Relaxed structures from a DFT study of the aqueous cleavage of the Si-N bond of Si(NH2)2F-NHSiH3 (a cluster model of silicon nitride) by acetic acid; 3 further explicit waters

They can include metastable forms and fragments. Learned potentials proposed many of the starting structures.

The reactants' complex (2 C, 1 F, 18 H, 3 N, 5 O and 2 Si atoms, singlet), relaxed in B3LYP-D4 in a continuum of water:
31
pbc="F F F"
N 1.495 -1.91 -2.651
Si 1.538 -0.471 -1.799
N 0.102 0.487 -2.341
F 2.708 0.571 -2.2
N 1.569 -0.672 -0.133
Si 1.055 -1.994 0.876
O -0.352 1.048 2.607
C -1.387 0.699 1.976
C -2.378 -0.228 2.655
O -1.669 1.104 0.802
O -0.032 2.683 -0.632
O 1.846 1.882 1.312
O -2.208 -0.616 -1.199
H 1.154 -1.972 -3.608
H 2.078 -2.706 -2.401
H 0.083 1.416 -1.839
H 0.075 0.673 -3.352
H -2.135 -0.009 -0.415
H 1.698 -1.824 2.199
H 1.48 -3.276 0.265
H -0.416 -2.04 1.06
H -3.061 -0.405 -1.607
H -2.842 -0.905 1.924
H -3.179 0.389 3.096
H -1.902 -0.805 3.459
H 0.793 2.657 -0.107
H -0.663 2.166 -0.057
H 1.825 0.18 0.393
H 1.035 1.639 1.839
H 2.491 2.22 1.95
H -0.8 0.018 -2.072

The products' complex (2 C, 1 F, 18 H, 3 N, 5 O and 2 Si atoms, singlet), relaxed in B3LYP-D4 in a continuum of water:
31
pbc="F F F"
N 1.161 -0.801 2.689
Si 1.569 -0.595 0.801
N 0.745 -2.063 0.44
F 3.163 -0.626 1.191
N -2.016 1.085 -1.33
Si -2.629 2.423 -0.402
O 2.049 -0.453 -0.959
C 1.774 0.411 -1.893
C 2.349 0.081 -3.242
O 1.088 1.429 -1.701
O 0.851 0.889 0.883
O -2.031 -1.261 0.256
O -1.754 -0.509 2.873
H 1.509 -1.677 3.092
H 1.578 -0.044 3.239
H 0.579 -2.759 1.165
H 0.924 -2.516 -0.453
H -2.542 0.853 -2.176
H -1.831 2.52 0.843
H -2.568 3.741 -1.094
H -4.048 2.138 -0.078
H -1.092 -1.563 0.229
H 2.115 0.864 -3.973
H 3.44 -0.043 -3.155
H 1.938 -0.883 -3.581
H 0.806 1.336 0.005
H 0.137 -0.761 2.859
H -1.949 -0.772 1.937
H -1.022 1.136 -1.573
H -2.045 -0.444 -0.31
H -2.249 -1.137 3.419

An intermediate (2 C, 1 F, 18 H, 3 N, 5 O and 2 Si atoms, singlet), relaxed in B3LYP-D4 in a continuum of water:
31
pbc="F F F"
N 0.558 -2.321 -0.758
Si 0.656 -0.464 -0.125
N -0.109 0.073 -1.585
F -0.352 -0.936 1.089
N 2.349 -0.606 0.164
Si 3.409 0.596 0.822
O -1.328 1.955 0.902
C -0.103 2.105 0.948
C 0.531 3.365 1.474
O 0.757 1.209 0.552
O -2.206 -3.159 -1.289
O -3.385 0.159 1.17
O -2.904 -0.535 -1.491
H 0.906 -2.973 -0.049
H 1.117 -2.49 -1.602
H -0.045 1.065 -1.806
H 0.026 -0.47 -2.436
H 2.81 -1.478 -0.089
H 3.078 0.993 2.214
H 4.76 -0.029 0.849
H 3.507 1.829 0.002
H -2.577 0.721 1.138
H -0.229 4.1 1.763
H 1.195 3.79 0.705
H 1.16 3.116 2.343
H -2.338 -3.591 -2.146
H -0.411 -2.624 -0.977
H -3.189 -0.318 -0.574
H -3.139 -0.6 1.72
H -2.549 -2.236 -1.41
H -1.957 -0.246 -1.516

An intermediate (2 C, 1 F, 18 H, 3 N, 5 O and 2 Si atoms, singlet), relaxed in B3LYP-D4 in a continuum of water:
31
pbc="F F F"
N 0.743 1.381 -0.001
Si 0.278 0.036 -1.365
N 1.775 -0.908 -0.766
F 0.009 -1.21 -2.491
N 0.492 1.188 -2.616
Si 0.393 0.894 -4.325
O -1.873 0.677 1.729
C -1.1 0.721 2.73
C -1.671 1.109 4.081
O 0.143 0.464 2.666
O -1.109 -0.338 -0.556
O -1.299 -2.91 0.423
O 1.011 -1.969 1.72
H 0.094 2.174 -0.043
H 0.672 1.016 0.972
H 1.586 -1.34 0.178
H 2.016 -1.677 -1.401
H 0.211 -2.419 1.366
H 1.408 -0.08 -4.799
H -0.942 0.408 -4.753
H 0.65 2.197 -4.992
H 0.672 -1.121 2.095
H -1.158 2.013 4.446
H -2.752 1.297 4.031
H -1.468 0.306 4.806
H -1.346 0.103 0.32
H 1.681 1.781 -0.113
H -1.122 -3.571 -0.263
H 0.693 2.155 -2.365
H -1.31 -2.044 -0.05
H 2.621 -0.335 -0.663

An intermediate (2 C, 1 F, 18 H, 3 N, 5 O and 2 Si atoms, singlet), relaxed in B3LYP-D4 in a continuum of water:
31
pbc="F F F"
N 2.224 1.399 -0.517
Si 1.292 -0.018 -0.18
N 0.041 -0.438 -1.5
F 2.418 -1.025 -0.985
N 1.262 -1.057 1.187
Si 2.111 -2.553 1.38
O -2.224 -1.395 -0.211
C -2.569 -1.023 0.94
C -3.714 -1.727 1.638
O -1.988 -0.086 1.587
O -0.02 1.041 0.583
O 1.013 2.634 -2.77
O -0.944 3.017 -0.904
H 2.119 2.206 0.096
H 3.207 1.259 -0.747
H -0.846 -0.796 -1.052
H -0.226 0.38 -2.061
H -0.881 3.893 -0.495
H 3.588 -2.397 1.351
H 1.746 -3.562 0.354
H 1.731 -3.09 2.713
H -0.289 3.025 -1.648
H -4.339 -2.28 0.925
H -4.325 -1.009 2.204
H -3.288 -2.443 2.361
H -0.877 0.547 0.993
H -0.358 1.83 0.057
H 0.674 -0.788 1.974
H 1.553 2.207 -2.052
H 1.532 3.398 -3.063
H 0.377 -1.15 -2.156

An intermediate (2 C, 1 F, 18 H, 3 N, 5 O and 2 Si atoms, singlet), relaxed in B3LYP-D4 in a continuum of water:
31
pbc="F F F"
N 0.79 1.759 -0.188
Si 0.526 0.143 -1.298
N 1.88 -0.613 -0.491
F 0.26 -1.276 -2.236
N 0.625 1.101 -2.739
Si 0.499 0.524 -4.362
O -1.794 0.48 1.907
C -0.888 0.723 2.838
C -1.456 0.808 4.224
O 0.307 0.854 2.58
O -0.964 -0.015 -0.513
O -1.713 -2.601 0.056
O 0.691 -2.352 1.386
H 0.06 2.459 -0.351
H 0.742 1.517 0.815
H 1.135 -1.701 0.772
H 2.365 -1.334 -1.023
H -0.862 -2.626 0.562
H 1.547 -0.467 -4.723
H -0.818 -0.091 -4.674
H 0.668 1.703 -5.254
H 0.529 -1.85 2.199
H -2.319 1.489 4.237
H -1.82 -0.19 4.519
H -0.692 1.145 4.934
H -1.386 0.355 0.985
H 1.687 2.226 -0.353
H -1.633 -3.303 -0.607
H 0.789 2.102 -2.654
H -1.327 -0.932 -0.537
H 2.57 -0.036 -0.013

An intermediate (2 C, 1 F, 18 H, 3 N, 5 O and 2 Si atoms, singlet), relaxed in B3LYP-D4 in a continuum of water:
31
pbc="F F F"
N -0.209 -2.023 1.042
Si 0.127 -0.243 0.282
N 0.456 1.629 -0.175
F 1.503 -0.132 1.293
N 1.15 -0.877 -1.061
Si 2.771 -1.444 -0.861
O -0.775 0.428 1.782
C -2.026 0.624 2.068
C -2.267 1.2 3.44
O -2.966 0.363 1.297
O -1.3 -0.328 -0.664
O 1.439 1.008 -3.2
O -1.41 0.954 -3.091
H -1.049 -2.064 1.627
H -0.337 -2.718 0.301
H -0.062 1.915 -1.011
H 0.18 2.263 0.58
H -1.423 0.472 -2.228
H 3.704 -0.325 -0.577
H 2.954 -2.464 0.21
H 3.193 -2.077 -2.14
H 1.803 0.499 -3.94
H -3.337 1.354 3.623
H -1.728 2.156 3.533
H -1.852 0.517 4.198
H -2.105 -0.122 -0.139
H 0.568 -2.349 1.624
H -0.452 1.046 -3.275
H 0.611 -1.431 -1.729
H 1.395 0.363 -2.446
H 1.446 1.807 -0.363

An intermediate (2 C, 1 F, 18 H, 3 N, 5 O and 2 Si atoms, singlet), relaxed in B3LYP-D4 in a continuum of water:
31
pbc="F F F"
N -1.31 1.23 1.959
Si -0.272 0.528 0.465
N -0.523 2.204 -0.429
F 1.095 1.203 1.22
N 0.889 -0.128 -0.921
Si 2.647 -0.262 -0.6
O 0.027 -0.955 1.46
C -0.333 -2.202 1.303
C 0.205 -3.132 2.354
O -1.047 -2.594 0.371
O -1.683 -0.058 -0.302
O 0.438 1.585 -2.894
O -1.964 0.442 -3.071
H -2.279 1.432 1.692
H -1.355 0.548 2.722
H -1.514 2.443 -0.532
H -0.073 2.984 0.057
H -1.973 0.229 -2.113
H 3.224 1.096 -0.597
H 2.894 -0.976 0.668
H 3.221 -1.042 -1.723
H 1.175 1.88 -3.446
H -0.154 -4.156 2.196
H -0.097 -2.774 3.35
H 1.306 -3.112 2.32
H -1.728 -1.035 -0.251
H -0.919 2.088 2.361
H -1.074 0.879 -3.177
H 0.524 -1.034 -1.237
H 0.775 0.518 -1.796
H -0.123 2.174 -1.409

An intermediate (2 C, 1 F, 18 H, 3 N, 5 O and 2 Si atoms, singlet), relaxed in B3LYP-D4 in a continuum of water:
31
pbc="F F F"
N -1.284 1.132 1.985
Si -0.221 0.49 0.468
N -0.255 2.062 -0.402
F 1.174 0.963 1.337
N 0.998 -0.348 -0.858
Si 2.749 0.07 -0.774
O -0.022 -1.103 1.436
C -0.678 -2.223 1.479
C -0.11 -3.238 2.437
O -1.687 -2.466 0.795
O -1.609 -0.071 -0.367
O 0.57 1.977 -2.998
O -1.707 0.261 -3.106
H -0.835 1.924 2.455
H -2.207 1.45 1.677
H -1.201 2.398 -0.587
H 0.242 2.812 0.078
H -1.719 0.122 -2.128
H 2.904 1.534 -0.755
H 3.319 -0.589 0.416
H 3.378 -0.483 -1.997
H 0.481 2.858 -3.391
H -0.712 -4.155 2.446
H -0.072 -2.804 3.448
H 0.925 -3.473 2.143
H -1.859 -0.985 -0.107
H -1.44 0.417 2.702
H -0.95 0.871 -3.234
H 0.893 -1.367 -0.787
H 0.631 -0.123 -1.789
H 0.306 2.087 -2.024

A reactant or product on its own (2 C, 1 F, 7 H, 2 N, 2 O and 1 Si atoms, singlet), relaxed in B3LYP-D4 in a continuum of water:
15
pbc="F F F"
C 1.572 2.218 -0.124
C 0.948 0.883 -0.391
O 1.319 0.093 -1.241
O -0.094 0.62 0.414
Si -1.045 -0.777 0.415
N -0.093 -2.005 1.043
N -1.817 -1.217 -1.009
F -2.23 -0.241 1.379
H 2.408 2.398 -0.809
H 1.921 2.253 0.92
H 0.809 3.004 -0.239
H -0.399 -2.975 1.062
H 0.686 -1.829 1.673
H -2.671 -0.76 -1.321
H -1.316 -1.664 -1.773
